Relaxed structures from a DFT study of these cases:
- W on Ga's site with added H near the interface of amorphous Al2O3 on amorphous InGa3Zn2O8
- W on Ga's site near the interface of amorphous Al2O3 on amorphous InGa3Zn2O8

They can include metastable forms and reference structures, such as a clean host or a free molecule. Learned potentials proposed many of the starting structures, and made any amorphous part.

A periodic cell (Al52Ga29In10O158WZn20, net moment 3 μB), relaxed in r2SCAN:
270
Lattice="11 0 0 0 11 0 0 0 25.3497" pbc="T T T"
Ga 8.346 3.88 0.226
O 7.853 9.367 0.22
O 0.269 9.896 0.277
In 2.496 3.892 0.444
Zn 7.551 0.321 0.705
Zn 3.594 0.656 0.671
O 5.593 7.192 0.735
Ga 9.573 9.075 0.915
Ga 5.526 5.229 0.955
Ga 3.428 7.337 1.004
O 8.944 5.437 1.14
O 5.782 3.174 1.21
O 3.67 5.462 1.16
In 10.974 6.174 1.232
O 1.502 7.719 1.188
O 8.95 2.788 1.613
O 2.98 2.264 1.667
Zn 10.893 2.853 1.681
O 3.28 10.078 1.716
O 0.352 0.974 1.761
Zn 1.425 9.691 1.897
O 8.969 10.537 2.132
O 6.247 0.315 2.165
O 0.791 4.434 2.285
O 9.845 7.774 2.306
Ga 6.006 2.057 2.612
Zn 8.284 6.364 2.745
O 5.991 5.489 2.794
O 3.916 7.804 2.795
Ga 10.276 0.361 3.147
O 7.251 7.96 3.125
Zn 8.662 3.609 3.292
Ga 5.608 7.26 3.349
Ga 2.789 1.971 3.445
Ga 3.835 9.83 3.439
In 7.271 9.983 3.452
O 0.357 9.805 3.598
O 0.947 6.686 3.818
O 4.615 2.502 3.852
Zn 4.747 4.536 3.872
Ga 10.703 8.03 3.931
O 7.236 2.385 3.965
Ga 1.249 4.783 4.044
O 2.842 0.303 4.13
O 9.969 1.827 4.28
O 8.708 5.198 4.28
Zn 2.775 7.107 4.321
O 5.4 9.72 4.39
O 1.714 2.915 4.555
O 3.087 5.181 4.651
O 8.617 10.642 4.946
O 2.928 8.878 5.071
Zn 1.573 10.311 5.131
Ga 8.288 1.484 5.24
O 5.155 7.18 5.189
Ga 5.471 2.419 5.546
O 5.893 4.229 5.585
O 10.052 7.927 5.617
Zn 10.703 2.883 5.834
O 0.498 4.687 5.79
Ga 4.601 8.811 5.965
O 6.614 1.109 6.157
In 7.809 4.973 6.181
Zn 4.793 5.772 6.402
O 8.744 2.84 6.514
In 2.416 3.855 6.507
Zn 10.743 6.282 6.616
In 9.209 9.524 6.645
O 4.019 2.419 6.71
O 0.504 10.255 6.695
O 4.636 10.422 6.995
O 7.204 8.96 7.291
O 0.946 2.453 7.426
O 9.168 5.71 7.492
O 1.302 7.03 7.536
W 6.491 10.716 7.6
O 3.596 5.079 7.736
O 6.296 5.9 7.654
Zn 1.458 0.577 7.757
O 4.228 8.057 7.825
Ga 0.833 8.724 7.82
O 8.606 0.196 8.076
Ga 4.394 1.959 8.437
In 8.062 2.337 8.532
O 10.098 8.947 8.55
Zn 2.883 6.669 8.714
Ga 3.854 9.785 8.672
O 6.122 1.339 8.761
In 6.181 7.687 8.805
O 3.16 0.7 8.856
O 2.02 9.523 8.913
Ga 5.474 4.787 9.012
Ga 0.381 2.754 9.198
O 7.158 4.049 9.304
Zn 8.792 5.211 9.305
O 5.678 9.832 9.413
O 0.219 0.848 9.626
O 9.688 3.274 9.563
O 4.461 3.303 9.678
O 1.617 3.967 9.834
Ga 9.558 10.902 9.763
O 4.867 6.285 9.966
O 7.816 7.237 9.999
Ga 9.514 7.928 9.987
Zn 1.905 0.049 10.348
O 10.19 6.281 10.326
Zn 6.348 0.377 10.609
O 8.245 1.056 10.554
O 2.265 6.913 10.71
Ga 3.058 3.344 10.854
O 9.744 9.495 11.042
In 0.794 5.41 11.228
O 3.079 9.812 11.266
O 2.42 1.723 11.487
In 9.179 2.638 11.691
Ga 4.314 6.414 11.747
Zn 7.753 6.305 11.786
Ga 2.21 8.357 11.932
O 5.308 1.073 12.07
O 0.023 3.552 12.092
O 3.503 4.676 12.066
O 8.23 4.496 12.175
O 5.997 6.971 12.378
Zn 3.678 0.184 12.519
O 10.281 1.062 12.828
Ga 1.056 1.537 12.788
Ga 9.823 9.115 12.887
O 3.468 7.523 13.039
O 8.465 7.844 12.992
O 0.626 8.356 12.996
O 0.698 5.666 13.327
Ga 6.189 1.895 13.428
O 1.972 0.029 13.477
Ga 6.699 8.267 13.534
O 8.035 2.132 13.633
O 5.998 3.706 13.684
Zn 4.12 4.157 13.782
O 6.553 10.066 13.776
Al 0.18 4.078 13.869
Al 7.845 4.107 13.851
O 1.387 2.776 14.046
Al 0.739 7.098 14.292
O 9.714 10.036 14.473
Ga 9.451 0.956 14.594
O 9.552 4.041 14.607
O 7.506 5.625 14.803
Al 3.758 7.534 14.863
O 4.21 5.729 15.03
O 5.522 1.383 15.13
O 5.783 7.634 15.106
O 3.415 9.34 15.118
Al 2.041 10.489 15.135
O 2.107 6.852 15.321
O 10.358 7.308 15.333
Al 6.485 10.864 15.32
O 3.32 3.452 15.525
Al 5.888 5.809 15.634
Al 8.8 6.514 15.721
Al 1.522 2.525 15.822
O 8.074 0.398 15.917
O 10.571 1.921 15.896
O 0.855 4.313 15.857
Al 2.552 5.158 15.865
O 2.34 0.965 16.044
Al 9.985 9.014 15.98
O 0.725 9.671 16.039
O 8.302 8.228 16.108
Al 4.822 2.721 16.179
Al 9.859 3.587 16.386
O 5.855 4.146 16.49
O 5.783 9.824 16.532
Al 6.634 8.232 16.748
Al 4.117 9.389 16.762
O 9.047 5.211 16.937
O 8.159 2.898 16.962
O 4.104 7.671 17.023
O 6.729 6.392 17.191
Al 7.376 4.449 17.369
Al 8.04 1.236 17.482
O 2.653 5.316 17.613
O 4.39 1.968 17.673
O 2.966 10.224 17.676
O 1.636 2.592 17.766
Al 1.217 9.649 17.771
Al 2.767 1.051 17.921
O 10.266 9.145 18.092
O 10.416 3.499 18.194
Al 2.934 6.992 18.151
O 1.48 7.984 18.241
O 6.617 0.641 18.34
Al 1.28 4.357 18.354
O 9.446 0.843 18.484
Al 0.01 1.827 18.524
O 6.932 8.561 18.477
O 0.983 0.239 18.575
O 0.213 5.758 18.591
Al 7.335 6.857 18.942
Al 9.553 5.087 18.952
Al 10.838 7.462 18.959
O 7.6 4.803 19.091
O 9.083 6.894 19.09
Al 5.219 1.582 19.221
Al 9.54 10.273 19.341
Al 6.463 10.086 19.392
O 3.476 0.968 19.681
O 4.807 9.374 19.651
O 3.541 6.814 19.78
O 6.05 2.932 20.135
O 1.97 4.26 20.076
O 6.044 6.459 20.098
O 0.557 1.92 20.241
O 8.049 10.107 20.231
Al 1.075 0.173 20.472
Al 6.231 4.718 20.53
O 5.793 0.482 20.63
Al 4.989 7.851 20.638
O 2.19 9.761 20.59
O 9.873 4.718 20.672
O 0.27 7.518 20.681
Al 3.866 10.496 20.676
Al 3.025 5.511 20.828
O 10.531 10.338 20.765
Al 1.388 3.043 21.25
O 4.451 4.616 21.396
Al 6.652 1.835 21.488
Al 0.124 5.845 21.537
Al 1.814 8.167 21.534
O 6.334 8.605 21.612
O 1.879 6.261 21.933
O 3.674 8.206 21.888
Al 7.696 9.585 21.893
O 8.334 2.354 21.969
O 7.27 4.889 22.035
Al 8.959 4.224 22.144
O 1.09 0.424 22.269
O 2.765 2.462 22.261
O 0.483 3.984 22.397
O 3.997 10.939 22.485
Al 10.712 10.189 22.587
Al 4.205 3.41 22.675
O 9.184 9.062 22.716
O 5.699 2.475 22.849
O 9.851 6.038 22.766
O 7.188 0.11 22.855
Al 2.563 0.833 23.047
O 0.905 8.846 23.036
O 5.073 6.391 23.441
Al 8.526 1.372 23.462
Al 6.646 5.767 23.451
Al 9.312 7.478 23.548
Al 4.28 7.911 23.488
Al 5.458 10.804 23.525
O 10.023 0.48 23.875
O 9.312 3.761 23.942
O 7.645 7.113 24.05
Al 0.079 3.965 24.074
O 5.447 9.146 24.149
O 4.091 3.493 24.437
O 2.951 8.016 24.639
O 2.146 0.55 24.698
Al 5.745 2.6 24.772
O 6.678 4.577 24.832
Al 1.125 8.391 24.779
O 5.166 0.867 24.899
O 7.575 1.921 24.866
O 0.966 5.168 24.986
O 10.337 7.702 24.981
O 0.543 2.592 25.087
Al 6.636 8.195 25.072
Al 0.438 0.748 25.231

A periodic cell (Al52Ga29In10O158WZn20, charge +1, net moment 2 μB), relaxed in r2SCAN:
270
Lattice="11 0 0 0 11 0 0 0 25.3497" pbc="T T T"
Ga 8.36 3.837 0.228
O 7.869 9.357 0.226
O 0.259 9.9 0.234
In 2.507 3.901 0.437
Zn 7.629 0.343 0.655
Zn 3.602 0.708 0.655
Ga 5.55 5.179 0.943
O 5.839 7.155 0.927
Ga 9.592 9.05 0.897
Ga 3.232 7.306 1.043
O 3.693 5.493 1.125
O 5.769 3.155 1.204
O 8.915 5.392 1.192
In 10.914 6.135 1.186
O 1.402 7.718 1.194
O 8.973 2.754 1.624
O 2.985 2.302 1.686
Zn 10.927 2.843 1.73
O 3.261 10.131 1.687
O 0.38 0.947 1.771
Zn 1.404 9.84 1.856
O 6.325 0.369 2.082
O 9.031 10.536 2.076
O 0.78 4.466 2.333
O 9.848 7.737 2.301
Ga 6.013 2.063 2.624
O 3.903 7.84 2.719
O 6.009 5.401 2.795
Zn 8.322 6.358 2.835
Ga 5.644 7.239 2.994
Ga 10.282 0.346 3.176
Zn 8.648 3.618 3.275
O 7.288 7.946 3.263
In 7.326 9.985 3.31
Ga 3.799 9.869 3.405
Ga 2.799 2 3.461
O 0.377 9.785 3.568
O 4.631 2.487 3.902
O 1.098 6.74 3.896
Ga 10.781 8.007 3.88
O 7.221 2.403 3.999
Zn 4.818 4.536 3.961
O 2.785 0.326 4.111
Ga 1.323 4.844 4.071
O 5.445 9.936 4.212
O 9.997 1.854 4.261
O 8.691 5.151 4.344
Zn 2.942 7.155 4.413
O 1.743 2.95 4.583
O 3.154 5.171 4.729
O 8.653 10.677 4.819
O 5.116 7.2 5.009
O 3.089 8.962 5.085
Zn 1.605 10.242 5.125
Ga 8.311 1.493 5.221
O 9.992 7.826 5.506
Ga 5.475 2.379 5.604
O 5.858 4.21 5.724
Ga 5.03 8.925 5.718
Zn 10.696 2.974 5.77
O 0.567 4.713 5.828
O 6.672 1.103 6.223
In 7.747 4.994 6.25
Zn 4.749 5.921 6.363
O 0.204 10.177 6.433
O 8.8 2.82 6.502
In 2.471 3.817 6.526
In 9.057 9.398 6.463
Zn 10.73 6.28 6.585
O 6.914 9.018 6.676
O 4.025 2.338 6.803
O 4.731 10.289 6.997
O 0.913 2.457 7.446
O 9.155 5.743 7.477
O 1.295 7.096 7.498
Zn 0.811 0.56 7.616
W 6.607 10.675 7.638
O 3.604 5.139 7.744
O 6.179 6.153 7.651
Ga 0.69 8.75 7.673
O 8.665 0.184 8.094
O 9.957 8.815 8.388
O 1.796 9.995 8.436
Ga 4.495 1.892 8.521
In 8.101 2.339 8.494
O 4.066 8.133 8.489
Ga 3.654 9.874 8.477
O 6.232 1.336 8.791
Zn 2.759 6.666 8.8
O 7.089 4.095 8.897
Ga 5.363 4.822 8.877
In 6.033 7.712 9.077
Ga 0.338 2.832 9.21
O 3.64 0.52 9.298
Zn 8.703 5.252 9.278
O 6.439 9.824 9.419
O 0.132 0.914 9.597
O 9.64 3.344 9.57
O 4.436 3.318 9.659
O 1.596 4.013 9.823
Ga 9.483 10.931 9.822
Ga 9.467 7.914 9.923
O 7.792 7.162 9.99
O 4.908 6.145 10.107
Zn 1.883 0.161 10.223
O 10.109 6.272 10.345
Zn 6.394 0.391 10.65
O 8.261 1.116 10.601
O 2.064 6.905 10.666
Ga 3.042 3.376 10.841
O 9.78 9.473 10.978
O 2.848 9.772 11.15
In 0.703 5.404 11.255
O 2.362 1.754 11.442
In 9.186 2.643 11.732
Zn 7.825 6.311 11.827
Ga 4.415 6.324 11.865
Ga 2.153 8.291 11.906
O 5.288 1.022 12.069
O 0.015 3.551 12.106
O 3.471 4.654 12.109
O 8.181 4.466 12.165
Zn 3.622 0.128 12.356
O 6.059 6.994 12.406
O 10.286 1.044 12.823
Ga 1.061 1.521 12.796
Ga 9.853 9.126 12.864
O 3.475 7.509 12.988
O 8.497 7.864 12.977
O 0.613 8.345 13.019
O 0.642 5.668 13.345
Ga 6.166 1.848 13.434
O 1.995 0.025 13.45
O 8.016 2.102 13.635
Ga 6.747 8.284 13.575
O 5.972 3.666 13.672
Zn 4.085 4.079 13.808
O 6.584 10.08 13.791
Al 0.178 4.07 13.905
Al 7.815 4.081 13.855
O 1.396 2.767 14.042
Al 0.707 7.092 14.319
O 9.706 10.03 14.458
Ga 9.443 0.941 14.597
O 9.529 4.007 14.601
O 7.495 5.615 14.793
Al 3.753 7.522 14.83
O 4.207 5.715 14.997
O 5.524 1.372 15.149
O 5.771 7.63 15.101
O 3.408 9.317 15.098
Al 2.044 10.48 15.108
O 2.109 6.842 15.299
Al 6.492 10.86 15.343
O 10.341 7.298 15.372
O 3.313 3.438 15.544
Al 5.877 5.803 15.629
Al 8.774 6.509 15.742
Al 1.518 2.51 15.822
O 0.849 4.307 15.832
O 8.086 0.381 15.936
O 10.567 1.911 15.888
Al 2.548 5.154 15.859
O 2.334 0.948 16.035
Al 9.968 9.015 15.98
O 0.721 9.665 16.016
O 8.271 8.234 16.083
Al 4.821 2.709 16.191
Al 9.837 3.565 16.387
O 5.846 4.143 16.488
O 5.77 9.817 16.536
Al 4.105 9.372 16.742
Al 6.612 8.225 16.752
O 9.036 5.192 16.936
O 8.143 2.886 16.967
O 4.111 7.656 17.024
O 6.734 6.385 17.183
Al 7.364 4.439 17.375
Al 8.041 1.227 17.494
O 2.648 5.311 17.606
O 4.379 1.958 17.678
Al 1.213 9.64 17.747
O 2.967 10.207 17.669
O 1.631 2.583 17.759
Al 2.761 1.032 17.915
O 10.256 9.14 18.072
O 10.409 3.484 18.188
Al 2.934 6.987 18.151
O 1.474 7.975 18.222
O 6.61 0.64 18.34
Al 1.287 4.345 18.36
O 9.444 0.834 18.495
Al 0.009 1.815 18.528
O 6.931 8.556 18.474
O 0.987 0.226 18.566
O 0.215 5.741 18.592
Al 9.553 5.074 18.945
Al 7.335 6.854 18.94
Al 10.841 7.451 18.944
O 7.591 4.803 19.095
O 9.085 6.885 19.075
Al 5.206 1.582 19.224
Al 9.536 10.257 19.34
Al 6.463 10.088 19.379
O 3.466 0.956 19.683
O 4.823 9.367 19.681
O 3.532 6.816 19.783
O 6.02 2.946 20.133
O 1.986 4.246 20.075
O 6.045 6.467 20.102
O 0.57 1.905 20.237
O 8.041 10.086 20.234
Al 1.092 0.154 20.462
Al 6.228 4.727 20.533
O 5.792 0.491 20.633
O 2.211 9.739 20.6
O 9.872 4.705 20.664
O 0.275 7.509 20.666
Al 4.991 7.847 20.662
Al 3.877 10.498 20.682
Al 3.022 5.512 20.832
O 10.541 10.326 20.753
Al 1.4 3.027 21.247
O 4.458 4.657 21.438
Al 6.637 1.854 21.48
Al 0.123 5.835 21.517
Al 1.818 8.148 21.532
O 6.322 8.583 21.676
O 1.867 6.246 21.934
O 3.68 8.144 21.926
Al 7.689 9.575 21.899
O 8.324 2.356 21.955
O 7.265 4.896 22.038
Al 8.958 4.232 22.143
O 1.104 0.409 22.262
O 2.782 2.449 22.254
O 0.49 3.962 22.393
O 4.006 10.907 22.496
Al 10.718 10.184 22.572
Al 4.204 3.415 22.68
O 9.856 6.03 22.747
O 9.188 9.063 22.706
O 5.703 2.494 22.846
O 7.187 0.09 22.872
Al 2.576 0.821 23.042
O 0.9 8.832 23.026
Al 8.522 1.362 23.431
Al 6.654 5.752 23.472
Al 9.314 7.473 23.515
Al 4.27 7.901 23.54
Al 5.463 10.765 23.545
O 5.092 6.398 23.64
O 10.026 0.491 23.853
O 9.32 3.776 23.94
O 7.664 7.098 24.039
Al 0.085 3.953 24.066
O 5.437 9.12 24.223
O 4.092 3.495 24.441
O 2.142 0.578 24.696
O 2.92 8.012 24.673
O 7.595 1.935 24.843
Al 5.756 2.596 24.758
O 6.696 4.539 24.828
Al 1.092 8.394 24.768
O 5.162 0.875 24.875
O 0.975 5.161 24.981
O 10.32 7.686 24.963
O 0.529 2.601 25.115
Al 6.671 8.162 25.088
Al 0.427 0.763 25.212

A periodic cell (Al52Ga29In10O158WZn20, charge +3), relaxed in r2SCAN:
270
Lattice="11 0 0 0 11 0 0 0 25.3497" pbc="T T T"
Ga 8.331 3.835 0.3
O 7.785 9.35 0.282
O 0.238 9.929 0.278
Zn 7.148 0.208 0.511
Zn 3.558 0.828 0.513
In 2.455 3.93 0.484
Ga 5.498 5.208 0.934
Ga 9.549 9.096 0.93
O 5.749 7.19 0.956
Ga 3.239 7.366 1.061
O 5.783 3.08 1.24
O 3.652 5.527 1.179
In 10.906 6.168 1.205
O 1.402 7.77 1.233
O 8.916 5.395 1.253
O 3.309 10.142 1.411
O 2.994 2.3 1.689
O 8.89 2.762 1.73
Zn 10.842 2.845 1.745
O 0.397 0.962 1.789
Zn 1.471 9.888 1.871
O 6.055 0.181 2.212
O 8.985 10.517 2.166
O 0.802 4.43 2.303
O 9.828 7.76 2.342
Ga 5.978 1.985 2.646
O 5.975 5.39 2.778
O 3.916 8 2.76
Zn 8.331 6.313 2.917
Ga 4.237 10.11 2.945
Ga 5.621 7.22 3.022
Ga 10.294 0.351 3.155
O 7.272 7.901 3.301
Ga 2.806 1.891 3.444
Zn 8.584 3.585 3.385
In 7.389 9.917 3.426
O 0.432 9.821 3.614
O 1.1 6.702 3.82
O 2.95 0.131 3.937
O 4.617 2.416 3.912
Zn 4.793 4.458 3.901
Ga 10.84 8.025 3.858
Ga 1.34 4.802 4.025
O 7.146 2.212 4.113
O 9.99 1.844 4.251
O 5.439 9.907 4.332
Zn 2.897 7.164 4.378
O 8.603 5.098 4.456
O 1.757 2.826 4.581
O 3.148 5.129 4.678
O 8.737 10.637 4.905
O 5.078 7.217 5.009
Zn 1.754 10.141 5.08
Ga 8.383 1.425 5.287
Ga 5.578 2.333 5.583
O 5.834 4.185 5.643
O 10.207 7.905 5.564
O 2.846 8.675 5.622
Ga 4.644 8.901 5.645
Zn 10.751 2.925 5.765
O 0.605 4.677 5.769
Zn 4.807 5.88 6.307
O 6.692 0.961 6.377
In 2.531 3.756 6.437
In 7.701 4.907 6.422
Zn 10.793 6.257 6.536
In 9.438 9.539 6.526
O 8.896 2.693 6.552
O 4.071 2.219 6.728
O 0.628 10.202 6.728
O 7.38 9.08 6.896
O 4.922 10.055 7.115
O 1.011 2.485 7.441
O 9.249 5.681 7.471
O 6.191 6.159 7.639
Zn 1.401 0.617 7.742
O 3.647 5.063 7.695
O 1.26 6.996 7.661
W 6.578 10.469 7.68
Ga 0.812 8.691 7.92
O 8.593 0.131 8.052
O 6.88 3.811 8.295
Ga 4.399 1.688 8.447
In 8.08 2.216 8.499
O 10.007 8.963 8.529
Ga 5.295 4.639 8.739
O 4.16 8.059 8.714
O 3.134 0.377 8.807
Zn 2.8 6.558 8.762
O 6.081 1.041 8.867
Ga 0.321 2.852 9.15
Zn 9.14 5.302 9.302
In 6.126 7.477 9.262
Ga 3.433 9.545 9.341
O 1.574 9.407 9.402
O 6.486 9.678 9.418
O 0.128 0.935 9.53
O 9.606 3.366 9.544
O 4.382 3.108 9.585
Ga 9.568 10.839 9.711
O 1.609 3.978 9.829
O 8.003 6.969 9.989
Ga 9.584 7.929 10.03
O 5.074 5.823 10.133
O 10.498 6.395 10.282
Zn 1.712 0.137 10.422
O 8.324 1.091 10.497
Zn 6.506 0.335 10.741
Ga 3.056 3.284 10.815
O 2.47 6.847 10.794
O 9.72 9.507 11.046
O 3.246 9.778 11.236
In 0.921 5.383 11.327
O 2.381 1.664 11.447
In 9.227 2.624 11.727
Ga 4.256 6.328 11.741
Zn 7.717 6.29 11.872
O 5.328 1.076 12.041
Ga 2.264 8.342 11.983
O 0.049 3.547 12.108
O 8.203 4.467 12.115
O 3.396 4.581 12.089
O 5.957 7.196 12.137
Zn 3.729 0.193 12.556
O 10.298 1.028 12.816
Ga 1.062 1.519 12.827
Ga 9.822 9.111 12.906
O 8.434 7.871 12.956
O 0.649 8.353 12.97
O 3.482 7.485 13.081
Ga 6.181 1.911 13.427
O 0.698 5.668 13.366
O 2.009 10.973 13.419
Ga 6.654 8.322 13.487
O 8.032 2.119 13.586
O 5.985 3.723 13.624
O 6.534 10.124 13.725
Zn 4.087 4.115 13.805
Al 7.843 4.102 13.822
Al 0.199 4.074 13.925
O 1.424 2.763 14.042
Al 0.745 7.111 14.319
O 9.713 10.035 14.475
Ga 9.444 0.946 14.608
O 9.535 4.014 14.578
O 7.501 5.644 14.729
Al 3.764 7.524 14.903
O 4.206 5.712 15.02
O 5.777 7.631 15.042
O 5.502 1.396 15.108
O 3.425 9.343 15.099
Al 2.048 10.474 15.121
O 2.106 6.854 15.347
O 10.336 7.317 15.31
Al 6.473 10.877 15.301
O 3.311 3.447 15.543
Al 5.892 5.8 15.602
Al 8.775 6.523 15.707
Al 1.527 2.52 15.83
O 0.845 4.308 15.809
O 8.057 0.41 15.899
O 10.565 1.92 15.868
Al 2.545 5.156 15.874
O 2.336 0.954 16.016
Al 9.976 9.011 16.003
O 0.732 9.654 16.01
O 8.285 8.239 16.082
Al 4.814 2.721 16.192
Al 9.829 3.576 16.381
O 5.867 4.138 16.449
O 5.78 9.822 16.496
Al 6.626 8.233 16.726
Al 4.116 9.397 16.751
O 9.024 5.203 16.901
O 8.145 2.889 16.96
O 4.101 7.67 16.994
O 6.723 6.395 17.15
Al 7.364 4.442 17.367
Al 8.022 1.229 17.481
O 2.64 5.309 17.618
O 4.378 1.968 17.677
Al 1.217 9.644 17.75
O 2.968 10.222 17.67
O 1.624 2.59 17.751
Al 2.756 1.047 17.921
O 10.252 9.143 18.047
Al 2.932 6.99 18.148
O 10.4 3.494 18.179
O 1.474 7.981 18.228
O 6.594 0.643 18.334
Al 1.277 4.349 18.381
O 9.43 0.824 18.47
Al 10.99 1.819 18.518
O 6.906 8.564 18.454
O 0.979 0.233 18.553
O 0.203 5.748 18.59
Al 9.539 5.089 18.947
Al 7.323 6.863 18.926
Al 10.835 7.457 18.941
O 7.58 4.822 19.081
O 9.074 6.901 19.055
Al 5.202 1.598 19.233
Al 9.514 10.249 19.324
Al 6.45 10.097 19.374
O 3.463 0.97 19.68
O 4.81 9.378 19.682
O 3.534 6.812 19.779
O 6.011 2.97 20.144
O 1.959 4.252 20.093
O 6.051 6.489 20.116
O 0.545 1.913 20.222
O 8.024 10.069 20.226
Al 1.058 0.157 20.446
Al 6.222 4.748 20.549
O 5.796 0.512 20.644
O 2.19 9.747 20.599
O 9.845 4.735 20.669
O 0.253 7.529 20.666
Al 4.974 7.856 20.666
O 10.516 10.316 20.738
Al 3.849 10.508 20.668
Al 3.004 5.518 20.84
Al 1.343 3.038 21.258
Al 6.627 1.885 21.492
O 4.444 4.68 21.473
Al 0.087 5.867 21.514
Al 1.793 8.158 21.543
O 6.278 8.618 21.705
O 1.834 6.243 21.936
O 3.656 8.131 21.931
Al 7.679 9.573 21.895
O 8.312 2.362 21.998
O 7.259 4.895 22.059
O 1.062 0.424 22.233
Al 8.968 4.23 22.17
O 2.745 2.484 22.26
O 0.393 3.925 22.413
O 3.97 10.929 22.486
Al 10.692 10.189 22.564
Al 4.175 3.43 22.71
O 9.167 9.06 22.716
O 9.851 6.043 22.773
O 7.181 0.075 22.891
O 5.677 2.501 22.868
Al 2.528 0.846 22.997
O 0.878 8.85 23.042
Al 8.503 1.35 23.469
Al 6.651 5.738 23.494
Al 9.3 7.48 23.543
Al 4.235 7.883 23.546
Al 5.444 10.728 23.477
O 5.094 6.4 23.704
O 10.015 0.487 23.857
O 9.266 3.819 24.003
Al 0.035 3.977 24.098
O 7.653 7.084 24.078
O 5.397 9.114 24.225
O 4.067 3.461 24.491
O 2.085 0.636 24.646
O 2.883 7.99 24.672
Al 5.774 2.608 24.765
Al 1.067 8.425 24.791
O 5.26 0.813 24.892
O 7.581 1.917 24.889
O 6.655 4.531 24.878
O 0.949 5.186 24.992
O 10.289 7.723 25.002
Al 6.617 8.136 25.086
Al 0.383 0.78 25.206
O 0.459 2.623 25.157
